Relaxed structures: amorphous Ta50La24Zr19Te7 oxide

A learned potential made each cell by melting and quenching, and DFT then relaxed it at 0 K.

A cell of the glass, with its volume free (La8O68Ta16Te2Zr6), relaxed in r2SCAN+rVV10:
100
Lattice="11.1805 0 0 0 11.1805 0 0 0 11.1805" pbc="T T T"
O 7.684 5.403 0.021
O 7.672 9.937 0.042
O 0.727 3.263 0.204
La 9.375 3.444 0.262
O 5.487 0.374 0.431
Ta 10.764 6.677 0.406
Ta 6.115 4.554 0.509
O 5.011 6.124 0.519
O 4.668 3.056 0.601
O 9.259 7.666 0.892
O 7.113 2.849 0.97
Ta 3.177 6.566 1.07
Zr 2.641 3.022 1.277
O 1.201 6.594 1.446
O 9.736 10.312 1.37
O 3.045 10.357 1.419
La 0.696 0.361 1.585
Ta 5.785 1.639 1.743
O 10.097 5.271 1.787
Ta 7.851 9.812 1.949
O 6.865 8.233 1.961
O 9.819 1.969 2.05
O 2.913 4.867 2.069
O 3.568 7.877 2.314
O 6.925 0.131 2.504
O 4.034 1.712 2.527
O 6.38 4.865 2.483
O 1.394 2.474 2.766
O 1.058 9.483 2.874
La 8.447 6.62 3.054
Ta 3.009 9.574 3.189
La 0.662 5.003 3.358
O 6.303 2.23 3.61
O 10.698 7.408 3.626
O 8.76 9.235 3.594
O 10.788 0.255 3.844
Te 9.224 1.742 3.782
O 8.551 3.653 3.944
O 2.362 0.196 4.049
Ta 10.635 9.233 3.967
O 4.541 10.066 4.243
Ta 6.412 4.094 4.265
O 10.706 2.705 4.676
Ta 1.121 1.447 4.825
O 4.641 4.001 4.776
O 2.671 8.478 4.834
La 4.444 1.394 4.889
O 7.198 5.765 4.899
O 10.19 5.447 5.197
O 2.454 2.634 5.415
O 1.572 5.7 5.547
O 5.549 7.766 5.798
O 10.635 9.401 5.772
O 7.052 3.234 5.984
Zr 9.12 3.939 6.042
Ta 4.109 8.883 5.998
O 0.877 0.607 6.421
O 8.566 7.726 6.5
La 3.351 4.601 6.686
Te 0.147 6.121 6.727
O 9.311 2.073 6.816
Ta 6.957 6.711 6.804
O 4.747 10.607 6.782
O 5.525 5.338 7.165
O 8.104 5.173 7.348
O 10.965 4.397 7.446
O 3.232 8.155 7.5
Zr 9.485 9.203 7.5
O 7.492 10.06 7.595
O 4.673 2.891 7.65
Zr 6.547 3.732 7.962
O 0.414 8.8 8.063
O 6.99 1.375 8.339
Ta 5.96 10.872 8.266
O 1.569 6.003 8.423
O 2.133 2.926 8.468
O 6.609 7.38 8.466
O 9.882 11.08 8.497
Ta 8.986 1.731 8.629
La 1.163 0.529 8.666
Ta 1.842 8.073 9.028
O 4.397 0.792 9.12
O 8.284 3.389 9.197
O 10.787 2.497 9.262
O 9.167 8.783 9.487
O 2.495 9.84 9.489
Zr 3.951 2.749 9.601
Ta 0.926 4.043 9.558
O 5.452 9.698 9.647
O 5.625 4.067 9.79
O 10.679 5.304 10.236
O 0.462 7.857 10.429
O 8.851 1.008 10.518
O 2.697 4.329 10.456
Ta 9.521 10.394 10.538
O 2.968 7.413 10.596
La 7.025 7.76 10.605
O 0.188 10.843 10.649
Zr 3.879 10.738 10.748
O 2.721 1.389 10.937

A cell of the glass, with its volume free (La8O68Ta16Te2Zr6), relaxed in r2SCAN+rVV10:
100
Lattice="11.1316 0 0 0 11.1316 0 0 0 11.1316" pbc="T T T"
O 6.51 2.187 0.078
O 4.754 0.184 0.223
La 10.308 0.724 0.377
O 2.001 5.386 0.361
Ta 0.551 4.179 0.865
O 1.201 7.679 0.94
O 2.609 2.868 1.017
O 10.482 9.563 1.253
O 4.362 6.941 1.439
O 7.623 7.239 1.387
O 7.293 0.503 1.636
Te 9.429 7.871 1.574
O 2.944 9.364 1.588
Ta 2.598 6.594 1.789
O 5.743 9.511 1.789
Ta 6.597 2.527 1.919
O 8.102 3.534 1.931
Ta 4.265 10.577 1.947
O 11.074 2.759 2.115
O 5.269 3.896 2.082
O 11.07 5.365 2.174
Zr 1.039 9.264 2.329
O 1.123 0.165 2.513
O 4.676 1.459 2.54
O 9.763 0.59 2.849
Ta 3.501 3.211 2.758
O 2.763 4.909 2.793
O 8.386 9.167 2.806
Ta 8.103 10.962 3.3
O 1.933 7.449 3.434
La 6.232 7.784 3.392
Ta 0.329 1.478 3.608
La 9.356 4.524 3.598
O 7.078 1.666 3.781
O 2.11 2.384 3.85
O 7.212 5.649 3.941
O 10.995 8.836 3.939
O 3.993 10.611 3.88
O 6.474 10.277 4.333
O 4.745 3.189 4.512
O 4.723 6.255 4.457
O 9.891 2.447 4.645
Zr 5.123 0.961 4.656
Ta 0.427 7.224 4.775
Ta 5.804 4.845 4.922
O 9.835 6.517 4.988
O 1.047 5.343 5.176
O 8.678 11.121 5.214
O 0.64 0.728 5.318
O 7.683 3.718 5.542
O 7.335 8.133 5.729
Ta 8.361 1.979 5.806
Ta 7.212 9.918 6.223
O 6.587 0.937 6.271
O 3.896 1.064 6.316
O 0.937 8.026 6.369
Zr 1.892 1.588 6.617
O 2.8 3.51 6.654
O 5.94 5.373 6.698
Ta 1.332 4.732 6.916
La 8.347 6.141 7.073
Te 10.931 9.622 7.147
O 5.553 9.898 7.114
O 0.411 2.965 7.222
O 1.668 10.288 7.238
O 9.113 2.058 7.444
O 2.374 6.072 7.717
La 3.723 8.235 7.657
O 8.405 10.017 7.681
Zr 5.133 0.788 7.988
O 6.056 2.771 7.967
O 10.841 5.252 7.956
O 10.186 8.083 8.121
La 4.356 4.521 8.393
O 1.761 1.262 8.604
O 8.416 4.278 8.659
O 3.755 10.531 8.807
Zr 10.249 3.364 8.911
O 7.637 7.257 8.875
O 4.586 6.813 9.043
O 10.993 10.337 9.017
O 6.712 0.696 9.277
Ta 1.918 10.453 9.3
O 4.1 2.061 9.405
O 2.158 3.895 9.356
O 2.053 8.564 9.368
Zr 8.588 8.93 9.404
Ta 7.186 2.983 9.474
La 0.587 6.777 9.746
O 6.164 4.481 10.047
O 8.954 2.268 10.116
Ta 2.426 2.266 10.22
O 6.501 9.208 10.2
O 0.389 2.548 10.565
O 10.547 4.812 10.651
La 6.079 6.792 10.727
O 9.628 7.727 10.797
O 8.554 10.503 10.773
O 1.804 0.323 10.912
Ta 6.613 10.923 10.957

A cell of the glass, with its volume free (La7O66Ta15Te3Zr6), relaxed in r2SCAN+rVV10:
97
Lattice="11.1719 0 0 0 11.1719 0 0 0 11.1719" pbc="T T T"
O 9.456 9.098 0.213
O 7.863 2.718 0.297
O 10.301 4.217 0.272
O 2.961 0.462 0.616
Ta 7.991 7.947 0.652
O 5.525 1.277 1.025
O 4.695 3.803 1.071
O 1.781 3.162 1.291
Zr 3.717 2.138 1.536
O 7.363 4.953 1.454
Zr 5.115 5.656 1.524
O 6.368 7.231 1.475
O 1.645 7.624 1.583
O 6.975 9.549 1.631
O 4.2 9.323 1.657
O 10.574 10.995 1.84
La 1.917 10.163 2.185
O 8.851 7.297 2.297
La 6.876 2.654 2.452
O 4.195 7.004 2.8
Ta 5.621 8.742 2.761
O 4.602 2.164 3.314
Ta 2.175 7.029 3.264
O 9.413 1.57 3.379
O 8.9 4.122 3.428
O 5.852 5.021 3.481
Zr 7.961 6.002 3.502
O 2.583 5.165 3.669
Te 9.717 10.861 3.653
O 2.741 0.394 3.918
O 0.355 6.895 3.897
O 5.477 10.193 3.932
O 6.543 7.498 4.103
O 0.325 10.579 4.186
O 2.55 8.526 4.262
Ta 10.096 3.091 4.525
O 6.83 1.629 4.612
Zr 4.796 0.744 4.736
O 0.258 4.41 5
O 0.157 1.747 5.146
Te 5.262 5.975 5.077
O 2.512 2.533 5.182
O 9.131 6.152 5.204
Ta 2.275 4.321 5.371
Ta 1.627 0.626 5.548
O 9.205 0.052 5.673
O 6.838 5.277 5.726
Ta 10.877 6.619 5.674
O 4.168 4.53 5.85
O 9.039 2.975 6.004
O 3.526 10.687 6.085
O 1.724 6.34 6.166
Ta 7.664 1.35 6.326
O 10.663 8.319 6.316
O 6.358 11.135 6.468
O 4.611 1.629 6.669
La 2.705 8.559 6.824
O 0.876 10.414 6.762
O 5.193 8.919 7.175
O 1.985 1.359 7.34
Zr 10.037 10.134 7.283
O 7.013 2.694 7.443
O 2.034 4.119 7.371
La 8.202 4.801 7.496
O 10.767 5.654 7.484
O 8.403 8.885 7.639
Ta 4.748 10.991 7.678
O 8.664 0.743 8.021
Zr 3.471 2.684 7.956
O 6.318 6.712 8.038
Ta 1.417 5.795 8.261
O 3.438 6.339 8.285
Ta 6.711 8.635 8.311
O 3.403 9.888 8.684
O 1.142 7.606 8.761
O 4.7 3.971 8.928
O 6.204 10.436 8.945
O 4.225 1.061 9.102
Ta 5.045 5.743 9.171
O 10.629 10.446 9.167
O 8.99 3.25 9.314
La 1.808 0.202 9.452
Te 7.79 1.745 9.565
O 2.086 2.662 9.695
O 7.034 4.991 9.769
O 1.105 5.126 9.999
O 6.855 8.294 10.217
O 8.547 0.365 10.699
O 11.165 1.475 10.855
Ta 0.779 3.26 10.946
O 4.531 6.299 10.852
O 8.976 6.529 10.891
La 0.181 7.519 10.918
Ta 8.403 4.523 11.049
La 5.18 10.591 11.114
Ta 10.293 10.869 11.107
O 0.837 9.811 11.171

A cell of the glass, with its volume free (La8O68Ta16Te2Zr6), relaxed in r2SCAN+rVV10:
100
Lattice="11.1722 0 0 0 11.1722 0 0 0 11.1722" pbc="T T T"
O 1.9 6.595 0.09
O 6.536 1.014 0.237
Ta 3.733 6.971 0.285
Ta 9.303 5.665 0.39
O 7.524 6.537 0.469
O 3.534 8.973 0.491
O 4.825 5.449 0.587
O 11.122 4.948 0.755
O 6.482 9.572 0.791
O 9.183 1.991 0.899
O 6.73 3.492 1.031
O 9.785 7.46 0.966
O 3.529 2.379 1.295
La 0.696 8.601 1.33
Ta 8.101 8.552 1.323
Ta 1.191 4.006 2.004
O 4.183 11.084 2.007
O 8.845 5.037 2.14
O 9.137 9.823 2.145
O 0.831 10.74 2.092
O 4.375 7.317 2.196
Zr 5.024 9.302 2.321
La 5.647 1.863 2.416
O 1.001 2.174 2.454
La 6.338 5.642 2.468
Zr 2.401 0.68 2.576
O 2.645 4.918 2.589
O 6.916 8.012 2.708
La 10.063 0.82 2.763
O 1.352 7.746 3.136
O 0.02 4.484 3.336
O 6.43 10.818 3.394
O 8.827 2.725 3.618
O 3.698 1.902 3.781
Ta 9.357 4.426 3.996
O 5.297 3.916 4.105
La 3.01 6.81 4.171
O 3.985 9.226 4.161
O 9.824 6.604 4.281
O 1.987 0.089 4.586
O 7.6 5.029 4.601
O 10.615 9.772 4.731
Ta 7.101 10.308 5.05
O 10.859 1.494 5.053
O 8.174 8.833 5.078
Ta 3.855 2.924 5.348
O 5.656 6.749 5.387
Ta 9.977 8.013 5.378
O 1.887 3.205 5.496
O 8.092 0.55 5.717
O 3.761 4.89 5.731
O 10.246 4.159 5.76
Ta 6.058 4.982 5.812
Zr 3.544 10.395 5.769
Ta 0.374 11.074 5.829
O 5.639 9.94 6.127
O 4.092 1.113 6.239
O 5.643 3.018 6.357
O 0.391 7.678 6.456
O 1.671 9.747 6.457
Ta 0.38 2.837 6.555
O 3.212 7.118 6.736
O 9.073 7.417 6.998
O 1.021 1.175 7.213
O 7.291 4.862 7.253
O 10.13 10.711 7.261
O 9.578 2.325 7.477
Ta 8.682 0.726 7.635
O 3.513 3.241 7.58
La 5.619 8.059 7.634
Ta 1.865 8.166 7.646
Ta 3.237 5.195 7.711
O 3.58 9.371 7.744
O 6.646 0.815 7.844
La 9.374 5.004 7.838
O 5.056 5.618 7.789
Ta 5.159 1.944 7.998
O 0.576 3.949 8.138
O 7.853 9.776 8.183
O 1.634 6.325 8.387
Te 9.039 8.385 8.802
O 4.06 0.73 8.953
O 7.605 7.185 9.021
O 5.999 2.92 9.394
O 1.674 8.968 9.377
O 5.372 9.722 9.524
O 8.419 1.016 9.584
O 3.126 4.766 9.584
O 10.335 6.036 9.813
O 4.512 7.244 9.793
Zr 3.393 10.098 9.802
La 6.15 5.252 9.893
Zr 1.053 5.117 10.016
Zr 6.966 10.601 10.179
O 8.482 4.243 10.285
O 8.514 9.279 10.602
Te 3.036 2.256 10.664
O 2.386 0.485 10.945
Ta 7.809 2.452 10.992
O 1.456 3.292 11.111

A cell of the glass, with its volume free (La7O69Ta17Te2Zr6), relaxed in r2SCAN+rVV10:
101
Lattice="11.1817 0 0 0 11.1817 0 0 0 11.1817" pbc="T T T"
O 2.815 3.838 0.331
O 10.02 8.836 0.296
Te 2.704 9.624 0.624
O 10.707 0.398 0.678
O 9.216 6.293 0.659
O 5.047 1.924 0.776
O 0.547 5.364 0.946
Ta 10.833 7.244 0.871
O 3.095 6.36 1.165
Zr 5.126 6.815 1.191
O 4.259 8.818 1.232
O 5.411 4.74 1.351
O 7.85 1.145 1.472
O 1.46 8.561 1.544
O 8.636 4.028 1.554
La 10.322 2.355 1.762
Ta 2.212 4.905 1.915
Zr 6.788 3.233 2.012
Te 4.767 0.592 2.124
O 1.17 3.224 2.421
O 6.644 7.386 2.43
O 10.437 7.698 2.717
O 3.187 1.19 2.905
O 6.646 10.115 2.943
La 8.53 6.014 3.127
O 5.916 1.597 3.228
Ta 7.869 0.326 3.256
O 3.379 3.949 3.304
O 1.38 5.828 3.436
O 4.411 6.999 3.365
O 9.43 10.475 3.424
O 6.802 4.522 3.547
O 8.663 2.276 3.577
O 0.464 1.453 3.86
Ta 2.153 2.512 3.929
La 2.369 8.128 3.929
Ta 5.785 8.462 3.87
O 4.188 9.483 3.975
O 8.271 8.066 4.286
Ta 10.037 8.826 4.436
O 10.149 4.361 4.714
La 4.955 5.11 4.878
O 0.584 9.908 4.862
O 7.439 0.727 5.119
O 11.148 7.294 5.115
O 6.081 7.175 5.324
Ta 9.121 2.95 5.369
O 1.664 3.723 5.385
Ta 0.925 5.566 5.372
Ta 0.501 0.493 5.545
O 2.313 1.204 5.494
O 6.36 9.59 5.495
O 9.934 1.214 5.667
O 2.573 6.343 5.686
O 7.477 3.594 6.019
O 9.336 9.292 6.106
O 8.644 6.331 6.334
O 4.8 3.12 6.435
Zr 7.622 8.154 6.414
Ta 6.577 11.179 6.628
O 4.743 0.056 7.14
O 0.189 5.471 7.183
O 9.795 3.14 7.315
O 5.489 5.386 7.349
O 0.539 0.936 7.463
O 2.62 9.414 7.508
Ta 6.341 3.442 7.61
O 7.101 1.552 7.706
La 3.023 2.212 7.694
Ta 9.787 6.413 7.814
O 7.332 9.915 7.772
O 10.72 8 7.924
O 2.562 6.789 8.488
O 8.064 7.592 8.515
O 5.202 8.086 8.49
Ta 10.604 2.118 8.603
Ta 4.378 6.275 8.582
Ta 3.981 10.164 8.612
Zr 1.294 8.455 8.733
O 7.494 4.36 8.82
O 3.514 4.427 8.948
O 1.063 2.907 9.04
O 5.285 2.598 9.103
O 9.505 0.659 9.235
O 3.161 0.438 9.291
O 9.96 5.492 9.432
Ta 6.922 8.774 9.608
O 0.527 10.086 9.679
La 1.339 5.07 9.816
O 5.599 10.309 9.791
O 3.017 8.942 10.063
La 7.056 1.109 10.182
O 4.964 5.906 10.326
O 9.818 2.978 10.369
O 0.71 7.335 10.398
O 8.117 10.059 10.393
Zr 8.585 4.541 10.646
Ta 10.115 10.469 10.555
Zr 4.675 3.81 10.73
O 6.514 7.732 11.023
O 6.881 3.36 11.063

A cell of the glass, with its volume free (La8O68Ta16Te2Zr6), relaxed in r2SCAN+rVV10:
100
Lattice="11.1924 0 0 0 11.1924 0 0 0 11.1924" pbc="T T T"
Ta 0.017 7.714 0.056
O 0.609 9.591 0.087
O 11.019 1.13 0.196
O 8.739 2.545 0.346
Ta 3.661 0.776 0.379
Ta 9.479 4.343 0.411
O 2.255 1.94 0.483
O 6.13 6.545 0.589
O 8.825 10.736 0.753
La 6.993 1.121 1.022
O 0.059 3.833 1.062
Ta 2.465 5.866 1.124
Zr 10.683 10.691 1.397
O 3.642 7.331 1.499
O 3.605 10.445 1.465
O 0.724 6.742 1.59
O 4.3 4.709 1.697
O 4.809 1.718 1.773
O 10.206 8.364 1.766
O 8.823 4.788 2.113
Zr 5.295 6.452 2.506
O 5.637 8.628 2.538
O 6.898 3.1 2.689
O 2.009 5.012 2.669
Ta 4.767 3.252 2.919
O 10.823 0.997 3.028
O 6.749 11.063 3.088
O 7.319 6.765 3.196
Te 7.394 8.76 3.163
O 0.543 9.787 3.172
Ta 11.076 7.478 3.37
La 3.303 9.279 3.479
O 3.121 2.849 3.645
La 0.559 3.727 3.671
Ta 7.678 4.613 3.692
O 5.669 4.804 3.828
O 10.565 5.773 3.833
O 1.666 7.473 3.902
O 4.192 7.002 4.127
O 1.974 0.367 4.532
Te 0.183 11.117 4.519
O 5.38 2.005 4.657
Ta 6.178 0.32 4.787
O 8.653 3.533 4.873
O 10.299 8.259 4.952
O 6.957 9.14 4.951
O 2.337 4.657 5.349
O 4.621 10.609 5.327
Ta 2.809 6.451 5.381
O 7.37 5.602 5.49
O 2.893 8.678 5.729
O 7.74 0.657 5.808
La 3.08 2.097 5.925
O 0.52 2.59 6.068
O 1.146 6.81 6.51
Zr 8.064 4.298 6.789
O 3.945 6.427 6.845
Ta 10.882 8.009 6.834
La 6.618 7.628 6.869
O 0.172 9.757 6.987
Ta 3.612 9.708 7.105
O 2.733 0.171 7.342
O 9.07 7.518 7.287
O 9.907 4.694 7.523
Ta 7.604 0.748 7.724
O 6.923 2.903 7.697
Ta 11.032 3.111 7.724
O 5.711 0.819 7.809
O 5.233 9.174 7.844
O 9.343 1.891 7.913
O 3.846 3.029 8.013
O 7.795 10.113 8.012
O 7.32 5.643 8.177
O 2.667 8.792 8.486
O 1.236 4.043 8.557
La 2.335 6.234 8.671
O 11.175 7.532 8.794
Ta 5.358 2.554 8.859
O 0.457 1.673 9
La 1.067 10.536 9.042
Zr 9.161 6.626 9.159
O 4.593 6.678 9.536
O 7.236 7.714 9.45
O 9.883 10.81 9.483
O 7.74 0.959 9.753
O 10.248 3.403 9.865
O 5.75 4.119 9.883
Ta 9.675 1.434 10.028
Ta 6.261 5.963 10.023
Zr 8.023 9.71 10.061
O 3.242 10.889 10.104
O 5.109 1.545 10.469
O 8.173 5.296 10.534
O 9.413 8.221 10.491
Zr 1.078 3.16 10.603
La 4.344 8.809 10.647
O 10.537 5.896 10.702
O 2.412 4.682 10.815
O 1.892 7.274 10.767
O 6.312 10.056 10.996
